Relaxed structures from a DFT study of the aqueous equilibrium [Sn(OH)3(H2O)3]⁺ ⇌ [Sn(OH)4(H2O)2] + H⁺

They can include metastable forms and fragments. Learned potentials proposed many of the starting structures.

A dissolved species (9 H, 6 O and 1 Sn atoms, charge +1, singlet), relaxed in B3LYP-D4 in a continuum of water:
16
pbc="F F F"
Sn -0.041 0.151 -0.095
O 1.443 0.42 1.213
O 1.476 -0.024 -1.714
O 0.512 -1.983 0.297
O -1.359 -0.76 -1.279
O -0.594 2.032 -0.536
O -1.45 -0.108 1.616
H 2.27 0.529 -1.599
H -0.073 2.686 -0.042
H -1.907 -0.103 -1.739
H 1.572 1.366 1.39
H -2.394 0.003 1.4
H 0.858 -2.172 1.188
H -1.275 0.457 2.39
H 1.149 0.145 -2.616
H -0.188 -2.637 0.127

A dissolved species (7 H, 5 O and 1 Sn atoms, charge +1, singlet), relaxed in B3LYP-D4 in a continuum of water:
13
pbc="F F F"
Sn -0.053 0.054 -0.023
O 0.503 0.799 1.717
O 1.289 -0.715 -1.247
O -0.326 -2.007 0.722
O -1.942 0.179 -0.568
O 0.133 2.108 -0.778
H 1.748 -0.016 -1.744
H 0.627 0.095 2.376
H 0.99 2.555 -0.648
H -0.942 -2.128 1.468
H -2.388 -0.684 -0.519
H -0.123 2.26 -1.706
H 0.485 -2.498 0.949

A dissolved species (9 H, 6 O and 1 Sn atoms, charge +1, singlet), relaxed in B3LYP-D4 in a continuum of water:
16
pbc="F F F"
Sn -0.223 0.137 -0.009
O -0.633 -1.791 0.307
O 1.853 -0.633 0.336
O -0.175 0.435 2.199
O 0.796 1.837 -0.219
O -2.047 0.932 -0.29
O 0.086 -0.302 -2.17
H -1.589 -1.946 0.241
H 2.569 -0.147 -0.111
H 1.993 -1.576 0.14
H -0.323 1.348 2.504
H -0.784 -0.129 2.709
H 0.19 2.566 -0.427
H -2.749 0.269 -0.194
H 0.765 0.233 -2.62
H 0.271 -1.232 -2.395

A dissolved species (9 H, 6 O and 1 Sn atoms, charge +1, singlet), relaxed in B3LYP-D4 in a continuum of water:
16
pbc="F F F"
Sn -0.294 0.161 -0.1
O -0.787 -1.747 0.218
O 1.755 -0.712 0.196
O -0.327 0.504 2.101
O 0.805 1.808 -0.329
O -2.075 1.031 -0.412
O 0.028 -0.316 -2.25
H -1.75 -1.861 0.174
H 1.802 -1.505 0.758
H 2.432 -0.097 0.528
H -0.24 -0.292 2.658
H 0.319 1.151 2.44
H 0.232 2.574 -0.497
H -2.805 0.396 -0.331
H 0.752 0.165 -2.691
H 0.153 -1.259 -2.462

A dissolved species with 12 outer waters (33 H, 18 O and 1 Sn atoms, charge +1, singlet), relaxed in B3LYP-D4 in a continuum of water:
52
pbc="F F F"
Sn -0.664 0.345 -0.301
O -1.062 -1.626 0.087
O 1.381 -0.177 0.164
O -0.887 0.717 1.859
O 0.033 2.191 -0.679
O -2.6 0.851 -0.652
O -0.233 -0.082 -2.358
H -1.996 -1.823 -0.141
H 1.571 -1.036 0.652
H 1.916 0.535 0.627
H -0.73 -0.111 2.383
H -0.307 1.441 2.239
H -0.328 2.89 -0.092
H -3.179 0.065 -0.609
H 0.742 0.063 -2.628
H -0.467 -1.001 -2.692
O 2.775 1.707 1.41
H 3.401 1.36 2.063
H 2.074 2.17 1.929
O 2.262 0.201 -2.985
H 2.607 -0.629 -2.578
H 2.535 0.946 -2.396
O -0.497 -1.844 2.691
H -1.113 -2.323 3.267
H -0.831 -1.957 1.761
O -1.037 4.152 1.029
H -1.075 5.084 0.768
H -1.969 3.802 0.984
O 2.611 2.431 -1.396
H 1.644 2.402 -1.161
H 3.032 2.251 -0.537
O 0.582 -3.42 -0.961
H 0.309 -4.32 -0.728
H -0.073 -2.796 -0.529
O -0.6 -2.524 -3.304
H -0.177 -3.011 -2.558
H -1.516 -2.842 -3.326
O -3.44 2.965 0.767
H -3.792 2.64 1.609
H -3.171 2.146 0.262
O 0.577 2.775 2.666
H 0.546 3.038 3.599
H 0.032 3.437 2.166
O -3.795 -1.766 -0.547
H -4.124 -2.15 -1.375
H -4.43 -2.043 0.131
O 1.936 -2.427 1.435
H 1.64 -3.024 0.72
H 1.185 -2.412 2.067
O 2.958 -2.29 -1.971
H 2.154 -2.706 -1.592
H 3.59 -2.263 -1.237

A dissolved species with 12 outer waters (33 H, 18 O and 1 Sn atoms, charge +1, singlet), relaxed in B3LYP-D4 in a continuum of water:
52
pbc="F F F"
Sn -1.309 0.325 0.317
O -1.85 -1.571 0.842
O 0.667 -0.3 0.799
O -1.451 0.936 2.401
O -0.515 2.125 -0.2
O -3.186 0.955 -0.119
O -0.941 -0.383 -1.712
H -2.773 -1.741 0.556
H 0.844 -0.955 1.531
H 1.524 0.21 0.588
H -1.457 0.125 2.99
H -0.688 1.518 2.722
H -1.238 2.765 -0.383
H -3.814 0.207 -0.157
H -0.503 0.339 -2.256
H -0.306 -1.161 -1.764
O 2.872 0.891 0.231
H 2.621 1.838 0.317
H 2.887 0.673 -0.732
O 1.612 3.234 0.893
H 0.786 2.896 0.439
H 1.703 4.165 0.643
O -0.027 -3.49 0.495
H -0.786 -2.847 0.596
H -0.422 -4.374 0.462
O 2.568 -0.081 -2.299
H 2.09 -0.921 -2.136
H 3.286 -0.28 -2.944
O -1.481 -1.487 3.549
H -0.536 -1.738 3.555
H -1.749 -1.722 2.627
O 0.449 1.622 -2.765
H 0.273 2.006 -1.876
H 1.292 1.119 -2.66
O 0.512 2.454 3.272
H 1 2.803 2.484
H 1.158 1.915 3.754
O -4.528 -1.581 -0.063
H -4.765 -2.036 -0.886
H -5.254 -1.777 0.552
O -2.942 3.566 -0.682
H -3.245 2.632 -0.554
H -3.067 3.745 -1.626
O 4.587 -0.595 -4.108
H 5.448 -0.271 -3.798
H 4.445 -0.136 -4.951
O 0.86 -2.33 -1.806
H 0.769 -2.94 -2.554
H 0.63 -2.858 -0.998
O 1.099 -2.205 2.611
H 0.832 -2.896 1.957
H 2.021 -2.389 2.845

A dissolved species with 12 outer waters (33 H, 18 O and 1 Sn atoms, charge +1, singlet), relaxed in B3LYP-D4 in a continuum of water:
52
pbc="F F F"
Sn 0.052 0.228 0.541
O -0.988 -1.527 0.654
O 1.833 -0.865 0.969
O -0.027 0.359 2.705
O 1.284 1.836 0.513
O -1.569 1.412 0.166
O 0.292 -0.159 -1.582
H -1.899 -1.385 0.313
H 1.75 -1.777 1.395
H 2.55 -0.908 0.25
H -0.356 -0.471 3.135
H -0.461 1.163 3.15
H 0.78 2.639 0.3
H -2.356 0.866 -0.047
H 0.612 0.624 -2.157
H 0.82 -0.973 -1.85
O 3.623 -0.93 -0.914
H 3.582 0.019 -1.184
H 3.083 -1.423 -1.567
O -2.309 3.486 1.703
H -1.901 4.278 1.322
H -2.037 2.739 1.104
O -2.128 -0.846 -2.911
H -1.28 -0.576 -2.497
H -2.317 -0.158 -3.566
O 1.576 -3.242 2.067
H 1.161 -3.656 1.277
H 0.82 -3.059 2.663
O 1.619 -2.345 -2.237
H 1.46 -2.665 -3.138
H 1.149 -2.973 -1.626
O -1.107 2.418 3.859
H -1.538 2.925 3.118
H -0.419 3.004 4.211
O 3.232 1.772 -1.32
H 2.571 1.841 -0.574
H 3.934 2.408 -1.121
O -0.766 -2.188 3.245
H -1.534 -2.508 3.741
H -1.052 -2.098 2.298
O 1.028 1.874 -2.992
H 0.383 2.507 -2.589
H 1.887 2.046 -2.548
O 0.251 -3.685 -0.334
H -0.372 -4.392 -0.556
H -0.3 -2.912 -0.024
O -3.39 -0.632 -0.514
H -3.118 -0.738 -1.459
H -4.33 -0.861 -0.464
O -0.894 3.315 -1.68
H -1.669 3.574 -2.199
H -1.217 2.619 -1.052
